Relaxed surfaces of Ce4AsS3 (I4/mmm)

Miller indices refer to the conventional cell with roughly a = 5.7 Å, c = 11.3 Å. A slab's termination, or an adsorbate's site, needn't be the most stable one. Unless it was free, the lattice is the bulk crystal's, which may come from another functional.

A (001) slab (2 As, 8 Ce and 6 S atoms, net moment 0.8 μB), relaxed in PBEsol with the first 8 atoms held:
16
Lattice="5.6781 0 0 0 5.6781 0 0 0 24.1371" pbc="T T F"
S 2.839 0 10.627
S 0 2.839 10.627
Ce 2.839 2.839 10.581
Ce 0 0 10.673
S 0 0 13.464
Ce 2.839 0 13.464
Ce 0 2.839 13.464
As 2.839 2.839 13.464
As 0 0 7.595
S 2.839 2.839 7.7
Ce 2.839 0 7.907
Ce 0 2.839 7.907
Ce 0 0 16.155
Ce 2.839 2.839 16.253
S 2.839 0 16.407
S 0 2.839 16.407

A (105) slab (10 As, 40 Ce and 30 S atoms), relaxed in PBEsol:
80
Lattice="5.6781 0 0 0 30.5744 0 0 0 26.1172" pbc="T T F"
S 0 2.053 7.703
Ce 2.839 2.101 7.91
S 2.839 8.294 8.219
S 0 23.548 8.251
Ce 0 8.224 8.369
Ce 2.839 23.464 8.404
As 2.839 29.999 8.617
As 0 14.848 8.705
Ce 2.839 14.71 9.035
Ce 0 30.098 8.981
S 0 5.729 9.301
S 2.839 20.95 9.328
Ce 2.839 5.805 9.515
Ce 0 21.072 9.581
S 2.839 12.133 9.844
S 0 27.418 9.838
Ce 0 12.287 10.047
Ce 2.839 27.528 10.041
Ce 0 3.126 10.341
S 2.839 3.14 10.403
S 0 18.432 10.434
Ce 2.839 18.432 10.511
As 0 9.531 10.831
Ce 2.839 9.487 10.875
Ce 0 24.773 10.891
As 2.839 24.79 10.86
S 0 0.53 11.509
Ce 2.839 0.529 11.486
Ce 0 15.843 11.511
S 2.839 15.812 11.517
Ce 0 6.874 11.983
S 2.839 6.856 12.005
Ce 2.839 22.139 12.011
S 0 22.156 12.05
Ce 2.839 13.171 12.538
Ce 0 28.457 12.522
S 0 13.206 12.612
S 2.839 28.482 12.597
As 0 4.214 13.015
Ce 2.839 4.196 13.004
Ce 0 19.515 13.114
As 2.839 19.497 13.102
S 2.839 10.504 13.505
S 0 25.803 13.521
Ce 0 10.54 13.579
Ce 2.839 25.828 13.596
Ce 0 1.571 14.106
S 2.839 1.555 14.067
Ce 2.839 16.837 14.134
S 0 16.854 14.113
S 0 7.899 14.601
Ce 2.839 7.868 14.607
Ce 0 23.182 14.632
S 2.839 23.18 14.608
Ce 0 14.224 15.243
Ce 2.839 29.512 15.226
As 2.839 14.18 15.286
As 0 29.495 15.258
Ce 0 5.279 15.606
S 2.839 5.279 15.684
S 0 20.571 15.715
Ce 2.839 20.585 15.776
Ce 2.839 11.424 16.07
Ce 0 26.757 16.076
S 0 11.578 16.273
S 2.839 26.867 16.28
Ce 2.839 2.639 16.537
Ce 0 17.905 16.603
S 0 2.76 16.789
S 2.839 17.982 16.817
Ce 0 9.001 17.082
Ce 2.839 24.187 17.136
As 2.839 8.864 17.413
As 0 24.285 17.5
Ce 0 0.247 17.714
Ce 2.839 15.486 17.748
S 2.839 0.163 17.866
S 0 15.417 17.899
Ce 0 21.61 18.208
S 2.839 21.658 18.415

A (105) slab (10 As, 40 Ce and 30 S atoms), relaxed in PBEsol with the first 32 atoms held:
80
Lattice="5.6781 0 0 0 30.5744 0 0 0 25.6333" pbc="T T F"
As 0 9.484 10.951
Ce 2.839 9.484 10.951
Ce 0 24.771 10.951
As 2.839 24.771 10.951
S 0 0.523 11.478
Ce 2.839 0.54 11.521
Ce 0 15.827 11.521
S 2.839 15.81 11.478
Ce 0 6.848 12.005
S 2.839 6.848 12.005
S 0 22.135 12.005
Ce 2.839 22.135 12.005
S 0 13.173 12.532
Ce 2.839 13.156 12.489
Ce 0 28.444 12.489
S 2.839 28.461 12.532
As 0 4.212 13.059
Ce 2.839 4.212 13.059
Ce 0 19.499 13.059
As 2.839 19.499 13.059
S 2.839 10.537 13.585
Ce 0 10.554 13.628
S 0 25.824 13.585
Ce 2.839 25.842 13.628
Ce 0 1.575 14.112
S 2.839 1.575 14.112
S 0 16.863 14.112
Ce 2.839 16.863 14.112
S 0 7.901 14.639
Ce 2.839 7.884 14.596
Ce 0 23.171 14.596
S 2.839 23.188 14.639
S 0 2.059 7.732
S 2.839 17.346 7.732
Ce 2.839 2.108 7.948
Ce 0 17.395 7.948
S 2.839 8.318 8.284
S 0 23.605 8.284
Ce 0 8.25 8.444
Ce 2.839 23.537 8.444
As 0 14.715 8.649
As 2.839 30.002 8.649
Ce 2.839 14.797 8.968
Ce 0 30.085 8.968
S 0 5.73 9.318
S 2.839 21.018 9.318
Ce 2.839 5.805 9.527
Ce 0 21.092 9.527
S 2.839 12.107 9.817
S 0 27.394 9.817
Ce 0 12.199 10.011
Ce 2.839 27.487 10.011
Ce 0 3.132 10.371
S 2.839 3.151 10.443
S 0 18.438 10.443
Ce 2.839 18.419 10.371
Ce 0 14.226 15.195
As 2.839 14.195 15.236
As 0 29.482 15.236
Ce 2.839 29.513 15.195
Ce 0 5.284 15.644
Ce 2.839 20.571 15.644
S 2.839 5.297 15.725
S 0 20.584 15.725
Ce 2.839 11.47 16.125
Ce 0 26.757 16.125
S 0 11.611 16.315
S 2.839 26.898 16.315
Ce 2.839 2.647 16.573
Ce 0 17.934 16.573
S 0 2.752 16.804
S 2.839 18.04 16.804
Ce 0 9.026 17.112
Ce 2.839 24.313 17.112
As 2.839 8.881 17.416
As 0 24.168 17.416
Ce 0 0.225 17.697
Ce 2.839 15.512 17.697
S 2.839 0.144 17.847
S 0 15.431 17.847

A (101) slab (6 As, 24 Ce and 18 S atoms), relaxed in PBEsol with the first 16 atoms held:
48
Lattice="5.6781 0 0 0 12.6891 0 0 0 29.5649" pbc="T T F"
S 0 2.533 12.868
Ce 2.839 2.533 12.868
Ce 0 8.878 12.868
S 2.839 8.878 12.868
Ce 0 5.029 14.117
S 2.839 5.07 14.137
S 0 11.415 14.137
Ce 2.839 11.374 14.117
Ce 0 1.263 15.407
As 2.839 1.263 15.407
As 0 7.607 15.407
Ce 2.839 7.607 15.407
S 0 3.8 16.676
Ce 2.839 3.841 16.697
S 2.839 10.144 16.676
Ce 0 10.186 16.697
S 0 5.114 7.696
S 2.839 11.458 7.696
Ce 2.839 5.217 7.887
Ce 0 11.561 7.887
S 0 1.291 9.02
S 2.839 7.635 9.02
Ce 2.839 1.124 9.2
Ce 0 7.468 9.2
Ce 0 3.796 10.307
As 2.839 3.8 10.271
As 0 10.144 10.271
Ce 2.839 10.14 10.307
Ce 0 0.028 11.633
S 0 6.315 11.646
Ce 2.839 6.372 11.633
S 2.839 12.659 11.646
S 0 0.015 17.911
S 2.839 6.36 17.911
Ce 0 6.323 17.978
Ce 2.839 12.667 17.978
Ce 0 2.512 19.204
S 2.839 2.553 19.19
S 0 8.898 19.19
Ce 2.839 8.856 19.204
Ce 2.839 5.143 20.344
Ce 0 11.487 20.344
As 0 5.005 20.715
As 2.839 11.35 20.715
Ce 2.839 1.303 21.581
Ce 0 7.648 21.581
S 0 1.215 21.748
S 2.839 7.56 21.748

A (101) slab (6 As, 24 Ce and 18 S atoms), relaxed in PBEsol:
48
Lattice="5.6781 0 0 0 12.6891 0 0 0 30.8137" pbc="T T F"
S 0 5.155 7.7
Ce 2.839 5.252 7.885
S 2.839 7.673 9.031
S 0 1.27 9.065
Ce 2.839 1.157 9.224
Ce 0 7.52 9.21
As 0 10.238 10.097
As 2.839 3.776 10.249
Ce 0 3.806 10.288
Ce 2.839 10.066 10.467
Ce 0 0.017 11.606
S 0 6.319 11.641
Ce 2.839 6.36 11.634
S 2.839 12.652 11.637
S 0 2.531 12.845
Ce 0 8.901 12.826
Ce 2.839 2.531 12.854
S 2.839 8.854 12.91
Ce 0 5.021 14.112
S 2.839 5.062 14.144
S 0 11.415 14.135
Ce 2.839 11.371 14.126
Ce 0 1.268 15.394
As 2.839 1.261 15.425
As 0 7.61 15.388
Ce 2.839 7.602 15.419
S 0 3.809 16.669
Ce 2.839 3.849 16.702
S 2.839 10.144 16.679
Ce 0 10.188 16.688
S 0 0.016 17.903
Ce 0 6.339 17.959
S 2.839 6.34 17.968
Ce 2.839 12.658 17.987
Ce 0 2.51 19.179
S 2.839 2.552 19.172
S 0 8.907 19.177
Ce 2.839 8.854 19.208
Ce 0 11.493 20.346
Ce 2.839 5.064 20.526
As 0 5.094 20.564
As 2.839 11.321 20.717
Ce 2.839 1.351 21.604
Ce 0 7.713 21.59
S 2.839 7.6 21.749
S 0 1.198 21.783
Ce 0 3.618 22.929
S 2.839 3.715 23.114
